Relaxed structures from a DFT study of these cases:
- Cu vacancy in CuAl2 (I4/mcm)
- Al on Cu's site in CuAl2 (I4/mcm)
- Al vacancy in CuAl2 (I4/mcm)
- Cu on Al's site in CuAl2 (I4/mcm)
- interstitial Al in CuAl2 (I4/mcm)
- Al on Cu's site paired with interstitial Cu in CuAl2 (I4/mcm)

They can include metastable forms and reference structures, such as a clean host or a free molecule. Learned potentials proposed many of the starting structures, and made any amorphous part.

A periodic cell (Al65Cu31), relaxed in r2SCAN:
96
Lattice="0 12.0034 0 -12.0034 0 0 -6.0017 6.0017 9.5986" pbc="T T T"
Cu -9.017 3.015 1.199
Cu -2.986 3.016 1.199
Cu -12.004 6.002 1.199
Cu -6.002 6.002 1.199
Cu -9.018 8.988 1.199
Cu -2.986 8.988 1.199
Cu -12.004 12.003 1.199
Al -6.002 12.004 1.2
Al -11.057 2.048 2.404
Al -5.017 2.143 2.445
Al -12.948 3.96 2.402
Al -6.973 3.969 2.4
Al -9.961 5.058 2.402
Al -3.954 5.055 2.404
Al -8.05 6.949 2.404
Al -2.043 6.946 2.402
Al -11.06 8.044 2.402
Al -5.031 8.035 2.399
Al -6.987 9.861 2.444
Al -12.951 9.956 2.404
Al -9.971 11.032 2.399
Al -3.86 11.018 2.444
Al -8.145 12.988 2.445
Al -2.034 12.974 2.399
Cu -9.012 3.026 3.607
Cu -2.977 3.01 3.607
Cu -12.004 6.002 3.605
Cu -6.002 6.002 3.601
Cu -9.027 8.994 3.607
Cu -2.993 8.979 3.607
Cu -12.004 12.004 3.601
Cu -6.003 12.004 3.568
Al -11.051 3.96 4.812
Al -5.042 3.955 4.806
Al -14.045 5.049 4.812
Al -8.052 5.061 4.803
Al -3.951 6.943 4.803
Al -9.962 6.955 4.812
Al -12.957 8.043 4.812
Al -6.962 8.049 4.806
Al -11.062 9.953 4.803
Al -5.054 9.954 4.79
Al -14.051 11.044 4.806
Al -8.052 11.055 4.79
Al -9.957 12.963 4.806
Al -3.952 12.952 4.79
Al -12.945 14.054 4.803
Al -6.95 14.054 4.79
Cu -12.004 6.002 6.011
Cu -6.002 6.002 5.998
Cu -15.011 8.996 5.998
Cu -9.01 9.009 5.998
Cu -12.004 12.004 5.998
Cu -6.002 12.003 5.987
Cu -14.998 14.998 5.998
Cu -8.996 15.011 5.998
Al -15.958 5.042 7.191
Al -9.953 5.053 7.207
Al -14.054 6.95 7.207
Al -8.049 6.962 7.191
Al -11.055 8.053 7.207
Al -5.061 8.052 7.194
Al -12.964 9.957 7.191
Al -6.955 9.962 7.185
Al -15.964 11.051 7.185
Al -9.953 11.062 7.194
Al -14.054 12.945 7.194
Al -8.044 12.956 7.184
Al -5.049 14.045 7.185
Al -11.044 14.051 7.191
Al -12.952 15.955 7.207
Al -6.943 15.955 7.194
Cu -12.003 6.002 8.43
Cu -6.002 6.002 8.395
Cu -15.029 9.011 8.39
Cu -8.994 9.027 8.389
Cu -12.004 12.004 8.395
Cu -6.002 12.004 8.392
Cu -15.013 14.98 8.39
Cu -8.979 14.996 8.389
Al -15.972 6.972 9.597
Al -9.862 6.987 9.552
Al -6.949 8.05 9.593
Al -12.989 8.144 9.552
Al -17.061 9.961 9.595
Al -11.033 9.97 9.597
Al -14.051 11.056 9.593
Al -8.045 11.06 9.595
Al -15.963 12.947 9.595
Al -9.956 12.951 9.593
Al -12.974 14.037 9.597
Al -6.945 14.046 9.595
Al -11.018 15.864 9.552
Al -17.058 15.958 9.593
Al -14.146 17.02 9.552
Al -8.035 17.034 9.597

A periodic cell (Al63Cu33), relaxed in r2SCAN:
96
Lattice="0 12.0034 0 -12.0034 0 0 -6.0017 6.0017 9.5986" pbc="T T T"
Cu -8.985 3 1.195
Cu -2.975 2.969 1.195
Cu -12.017 5.996 1.198
Cu -6.031 6.026 1.195
Cu -9.007 9.003 1.199
Cu -3.005 8.987 1.198
Cu -12 11.996 1.199
Cu -6 12.019 1.195
Al -3.997 5.003 2.324
Al -11.037 2.044 2.395
Al -5.032 2.059 2.379
Al -12.956 3.947 2.404
Al -6.941 3.969 2.378
Al -9.963 5.045 2.398
Al -2.073 6.928 2.402
Al -8.056 6.959 2.402
Al -11.052 8.046 2.4
Al -5.053 8.048 2.404
Al -12.957 9.952 2.4
Al -6.957 9.967 2.395
Al -9.958 11.046 2.393
Al -3.956 11.04 2.398
Al -2.041 12.948 2.402
Al -8.046 12.958 2.388
Cu -8.993 3.003 3.594
Cu -2.999 3 3.596
Cu -12.009 6.003 3.599
Cu -6 6.001 3.596
Cu -9.003 9.006 3.599
Cu -2.998 8.995 3.599
Cu -11.997 12.001 3.599
Cu -5.997 12.011 3.594
Al -11.049 3.954 4.798
Al -5.037 3.963 4.79
Al -14.05 5.048 4.797
Al -8.046 5.046 4.802
Al -9.956 6.956 4.793
Al -3.952 6.954 4.797
Al -12.955 8.049 4.804
Al -6.956 8.046 4.797
Al -11.039 9.965 4.805
Al -5.047 9.955 4.798
Al -14.047 11.048 4.793
Al -8.049 11.05 4.798
Al -9.954 12.955 4.798
Al -3.954 12.958 4.802
Al -12.958 14.047 4.798
Al -6.953 14.051 4.791
Cu -11.999 6.009 6.002
Cu -5.995 5.999 5.996
Cu -14.995 9.005 6.001
Cu -9 9.002 5.999
Cu -12.001 12.003 5.999
Cu -6.008 12.005 5.995
Cu -15.004 15.008 5.996
Cu -8.999 14.997 5.996
Al -15.959 5.044 7.202
Al -9.958 5.038 7.197
Al -8.043 6.946 7.193
Al -14.048 6.957 7.207
Al -5.035 8.046 7.2
Al -11.034 8.061 7.217
Al -6.954 9.949 7.192
Al -12.943 9.971 7.216
Al -15.966 11.047 7.197
Al -8.074 12.93 7.193
Al -14.057 12.96 7.193
Al -11.054 14.05 7.192
Al -5.05 14.048 7.196
Al -12.958 15.969 7.2
Al -6.956 15.954 7.196
Al -9.999 11.004 7.271
Cu -12.002 6.017 8.4
Cu -5.999 5.995 8.396
Cu -14.987 9.002 8.4
Cu -8.976 8.971 8.4
Cu -12.032 12.027 8.4
Cu -6.016 11.997 8.397
Cu -15.009 15.005 8.396
Cu -9.007 14.989 8.397
Al -15.957 6.958 9.597
Al -9.946 6.953 9.597
Al -6.934 8.039 9.597
Al -12.879 8.126 9.597
Al -17.036 9.959 9.597
Cu -11.01 9.994 9.596
Al -8.067 11.018 9.597
Al -14.051 11.058 9.597
Al -9.985 12.936 9.597
Al -15.976 12.961 9.597
Al -6.957 14.047 9.597
Al -12.965 14.069 9.597
Al -17.055 15.952 9.597
Al -11.045 15.971 9.597
Al -14.046 17.05 9.597
Al -8.042 17.031 9.597
